Relaxed crystal structures

Rb2ZrOS2 (Cmcm), relaxed in r2SCAN+rVV10:
{"group": "Cmcm", "cell": {"a": 12.823, "b": 7.259, "c": 7.113}, "sites": [["Rb", "8g", 0.157, 0.1115, 0.25], ["Zr", "4c", 0, 0.6017, 0.25], ["O", "4c", 0, 0.854, 0.25], ["S", "8e", 0.3653, 0, 0]]}

Cs2HfTe3 (C2/m), relaxed in r2SCAN+rVV10:
{"group": "C2/m", "cell": {"a": 15.322, "b": 7.975, "c": 11.044, "beta": 122.24}, "sites": [["Cs", "4i", 0.1884, 0, 0.8175], ["Cs", "4i", 0.5907, 0, 0.3706], ["Hf", "4i", 0.1164, 0, 0.1793], ["Te", "4i", 0.3066, 0, 0.2275], ["Te", "4i", 0.1129, 0, 0.4179], ["Te", "4g", 0, 0.2629, 0]]}

Cs2HfTe3 (Cmcm), relaxed in r2SCAN+rVV10:
{"group": "Cmcm", "cell": {"a": 4.72, "b": 16.912, "c": 15.385}, "sites": [["Cs", "4a", 0, 0, 0], ["Cs", "4c", 0, 0.7239, 0.25], ["Hf", "4c", 0, 0.4419, 0.25], ["Te", "8f", 0, 0.3511, 0.1097], ["Te", "4c", 0, 0.0358, 0.25]]}

K2HfSe3 (C2/c), relaxed in r2SCAN+rVV10:
{"group": "C2/c", "cell": {"a": 12.247, "b": 8.649, "c": 7.114, "beta": 96.37}, "sites": [["K", "8f", 0.158, 0.1653, 0.1946], ["Hf", "4e", 0, 0.5852, 0.25], ["Se", "4e", 0, 0.868, 0.25], ["Se", "8f", 0.1459, 0.4692, 0.5026]]}

Rb2HfSe3 (C2/m), relaxed in r2SCAN+rVV10:
{"group": "C2/m", "cell": {"a": 7.288, "b": 12.624, "c": 8.25, "beta": 107.62}, "sites": [["Hf", "4g", 0, 0.1684, 0], ["Rb", "2b", 0, 0.5, 0], ["Rb", "2c", 0, 0, 0.5], ["Rb", "4h", 0, 0.6477, 0.5], ["Se", "4i", 0.1755, 0, 0.1897], ["Se", "8j", 0.2634, 0.3042, 0.1965]]}

Rb2HfSe3 (C2/m), relaxed in r2SCAN+rVV10:
{"group": "C2/m", "cell": {"a": 14.405, "b": 7.252, "c": 10.122, "beta": 124.13}, "sites": [["Rb", "4i", 0.1758, 0, 0.8075], ["Rb", "4i", 0.5832, 0, 0.3673], ["Hf", "4i", 0.124, 0, 0.1863], ["Se", "4i", 0.3088, 0, 0.2261], ["Se", "4i", 0.1257, 0, 0.4299], ["Se", "4g", 0, 0.2614, 0]]}
